Relaxed structures: Pnma IrGe(001) on F-43m ZnS(100)

3 cells of IrGe(001) on 4 of ZnS(100), with [100] along [001]; the film is strained by +0.8% and −3.4% in the plane and +1.3% along its normal. The learned potential PET-MAD placed the film on the substrate, for up to three pairs of terminations. DFT then relaxed up to 6 Å on each side of the interface, with the rest of the substrate held and the rest of the film rigid, and the same atoms of each slab alone.

The interface (24 Ge, 24 Ir, 28 S and 28 Zn atoms), relaxed in r2SCAN+rVV10:
104
Lattice="3.7975 3.7975 0 -7.595 7.595 0 0 0 43.2" pbc="T T F"
Zn 1.893 1.901 6.646
Zn -1.904 5.698 6.646
S -0.215 1.901 6.847
S -4.012 5.699 6.847
S 0.205 5.699 6.842
S -3.593 9.496 6.842
Zn -0.002 0.001 8.233
Zn -3.799 3.799 8.233
Zn -0.002 3.801 8.233
Zn -3.8 7.598 8.233
S -1.901 3.815 9.585
S 1.896 3.783 9.584
S -5.698 7.613 9.585
S -1.901 7.58 9.584
Zn -1.898 1.899 10.924
Zn 1.899 1.901 10.945
Zn -5.696 5.696 10.924
Zn -1.898 5.698 10.945
S 0 1.899 12.267
S -3.798 5.696 12.267
S 0 5.696 12.267
S -3.798 9.494 12.267
Zn 0 0 13.61
Zn -3.798 3.798 13.61
Zn 0 3.798 13.61
Zn -3.798 7.595 13.61
S -1.899 3.797 14.952
S 1.899 3.797 14.952
S -5.696 7.595 14.952
S -1.899 7.595 14.952
Zn -1.899 1.899 16.295
Zn 1.899 1.899 16.295
Zn -5.696 5.696 16.295
Zn -1.899 5.696 16.295
S 0 1.899 17.637
S -3.798 5.696 17.637
S 0 5.696 17.637
S -3.798 9.494 17.637
Zn -0.028 3.802 18.965
Zn -7.574 7.586 18.969
Zn -3.809 7.603 18.986
Zn 0.002 7.591 18.991
S -1.896 3.783 20.34
S 1.892 3.769 20.25
S -5.703 7.624 20.343
S -1.91 7.623 20.34
Zn 1.969 5.609 21.625
Zn -1.998 5.716 21.648
Zn 1.793 1.956 21.682
Zn -5.635 5.734 21.694
S 0.048 5.588 22.899
S -3.868 9.572 22.942
S -0.034 1.822 23.077
S -3.794 5.588 23.069
Zn -3.974 7.56 24.163
Zn -0.569 3.794 24.332
Ge 1.06 5.695 25.044
Ge -4.101 10.512 25.108
Ge -1.437 8.053 25.509
Ir -0.347 1.548 25.612
Ir -2.766 4.126 25.974
Ir -5.553 6.685 26.029
Ir 1.428 3.57 26.247
Ir -0.905 5.908 26.474
Ir -3.624 8.54 26.499
Ge -3.382 6.165 27.188
Ge -6.029 8.802 27.183
Ge -0.818 3.467 27.29
Ge 2.689 4.635 28.109
Ge 0.213 7.186 28.269
Ge -2.387 9.744 28.316
Ir -2.251 7.313 29.044
Ir -4.797 9.851 29.035
Ir 0.3 4.774 29.055
Ir -4.138 5.404 29.542
Ir -6.715 7.985 29.542
Ir -1.57 2.84 29.568
Ge 0.823 2.784 30.388
Ge -1.709 5.316 30.388
Ge -4.24 7.848 30.388
Ge 1.011 5.486 31.38
Ge -1.521 8.018 31.38
Ge -4.053 10.55 31.38
Ir -0.346 1.602 32.217
Ir -2.878 4.134 32.217
Ir -5.41 6.666 32.217
Ir 1.551 3.498 32.734
Ir -0.98 6.03 32.734
Ir -3.512 8.561 32.734
Ge -0.869 3.61 33.565
Ge -3.401 6.141 33.565
Ge -5.933 8.673 33.565
Ge 2.714 4.666 34.543
Ge 0.183 7.198 34.543
Ge -2.349 9.73 34.543
Ir 0.314 4.801 35.386
Ir -2.217 7.332 35.386
Ir -4.749 9.864 35.386
Ir -1.609 2.874 35.836
Ir -4.141 5.405 35.836
Ir -6.672 7.937 35.836
Ge 0.789 2.74 36.56
Ge -1.743 5.271 36.56
Ge -4.275 7.803 36.56

The strained slab of Pnma IrGe(001) alone (24 Ge and 24 Ir atoms), relaxed in r2SCAN+rVV10:
48
Lattice="3.7975 3.7975 0 -7.595 7.595 0 0 0 25.6" pbc="T T F"
Ge -1.384 8.159 7.075
Ge 0.975 5.543 7.403
Ge -4.004 10.515 7.406
Ir -2.878 4.135 8.014
Ir -5.41 6.666 8.014
Ir -0.374 1.571 8.05
Ir -1.167 6.138 8.432
Ir -3.403 8.374 8.431
Ir 1.508 3.46 8.485
Ge -0.869 3.657 9.272
Ge -5.883 8.677 9.272
Ge -3.466 6.078 9.369
Ge 2.721 4.67 10.308
Ge 0.166 7.173 10.281
Ge -2.371 9.71 10.281
Ir 0.294 4.765 11.111
Ir -2.242 7.303 11.13
Ir -4.78 9.841 11.111
Ir -1.619 2.879 11.623
Ir -4.141 5.402 11.641
Ir -6.664 7.925 11.623
Ge 0.823 2.774 12.467
Ge -1.709 5.306 12.467
Ge -4.24 7.837 12.467
Ge 1.011 5.476 13.459
Ge -1.521 8.007 13.459
Ge -4.053 10.539 13.459
Ir -0.346 1.592 14.295
Ir -2.878 4.124 14.295
Ir -5.41 6.655 14.295
Ir 1.551 3.488 14.812
Ir -0.98 6.019 14.812
Ir -3.512 8.551 14.812
Ge -0.869 3.599 15.644
Ge -3.401 6.131 15.644
Ge -5.933 8.663 15.644
Ge 2.714 4.656 16.622
Ge 0.183 7.188 16.622
Ge -2.349 9.719 16.622
Ir 0.314 4.79 17.464
Ir -2.217 7.322 17.464
Ir -4.749 9.853 17.464
Ir -1.609 2.863 17.915
Ir -4.141 5.395 17.915
Ir -6.672 7.927 17.915
Ge 0.789 2.729 18.639
Ge -1.743 5.261 18.639
Ge -4.275 7.793 18.639

The interface (24 Ge, 24 Ir, 28 S and 28 Zn atoms), relaxed in r2SCAN+rVV10:
104
Lattice="3.7975 3.7975 0 -7.595 7.595 0 0 0 44.8" pbc="T T F"
S -0.005 1.899 6.812
S -3.802 5.696 6.812
Zn -0.004 0.452 8.421
Zn -0.002 3.349 8.42
Zn -3.801 4.25 8.421
Zn -3.8 7.146 8.42
S -1.902 3.8 9.683
S 1.893 3.801 9.685
S -5.699 7.598 9.683
S -1.905 7.598 9.685
Zn -1.876 5.699 11.037
Zn 1.87 5.699 11.039
Zn -5.673 9.497 11.037
Zn -1.927 9.497 11.039
S -0.003 1.899 12.365
S -3.8 5.696 12.365
S -0.003 5.697 12.394
S -3.8 9.494 12.394
Zn 0 0 13.72
Zn -3.798 3.798 13.72
Zn 0 3.798 13.72
Zn -3.798 7.595 13.72
S -1.899 3.797 15.063
S 1.899 3.797 15.063
S -5.696 7.595 15.063
S -1.899 7.595 15.063
Zn -1.899 1.899 16.405
Zn 1.899 1.899 16.405
Zn -5.696 5.696 16.405
Zn -1.899 5.696 16.405
S 0 1.899 17.748
S -3.798 5.696 17.748
S 0 5.696 17.748
S -3.798 9.494 17.748
Zn 0 0 19.09
Zn -3.798 3.798 19.09
Zn 0 3.798 19.09
Zn -3.798 7.595 19.09
S 1.879 3.806 20.414
S -1.905 3.854 20.441
S -5.676 7.494 20.4
S -1.89 7.535 20.473
Zn -5.693 9.424 21.634
Zn 1.796 5.754 21.735
Zn -1.843 9.426 21.806
Zn -1.825 5.678 21.92
S -0.027 1.778 22.91
S -3.829 9.476 23.009
S -3.78 5.609 23.263
S 0.066 5.761 23.292
Zn 0.519 3.63 24.175
Zn 3.42 3.746 24.363
Zn -3.969 7.579 24.366
Zn -3.568 3.993 25.008
S -5.962 8.202 25.537
S -1.315 3.424 25.651
Ge 1.859 3.529 26.374
Ge -3.138 8.46 26.467
Ge -0.845 5.989 26.783
Ir -3.36 10.851 27.094
Ir 1.607 5.839 27.295
Ir -0.835 8.411 27.379
Ir -5.337 9.026 27.72
Ir -0.189 3.818 27.819
Ir -2.882 6.504 27.884
Ge -0.158 1.411 28.623
Ge -2.626 4.075 28.675
Ge -5.266 6.605 28.666
Ge 0.933 5.085 29.642
Ge -4.159 10.146 29.576
Ge -1.629 7.627 29.675
Ir 0.998 2.655 30.416
Ir -1.49 5.198 30.471
Ir -4.061 7.75 30.456
Ir 2.928 4.535 30.957
Ir 0.391 7.099 30.978
Ir -2.158 9.645 30.966
Ge -0.972 3.211 31.797
Ge -3.504 5.743 31.797
Ge -6.036 8.274 31.797
Ge 1.747 3.381 32.789
Ge -0.785 5.913 32.789
Ge -3.316 8.444 32.789
Ir 1.656 5.827 33.625
Ir -0.876 8.358 33.625
Ir -3.407 10.89 33.625
Ir -0.244 3.925 34.143
Ir -2.776 6.456 34.143
Ir -5.307 8.988 34.143
Ge -0.133 1.505 34.974
Ge -2.665 4.037 34.974
Ge -5.196 6.568 34.974
Ge 0.919 5.093 35.952
Ge -1.613 7.625 35.952
Ge -4.144 10.156 35.952
Ir 1.051 2.695 36.794
Ir -1.481 5.227 36.794
Ir -4.013 7.759 36.794
Ir 2.925 4.566 37.245
Ir 0.393 7.098 37.245
Ir -2.138 9.63 37.245
Ge -1.007 3.167 37.969
Ge -3.538 5.698 37.969
Ge -6.07 8.23 37.969
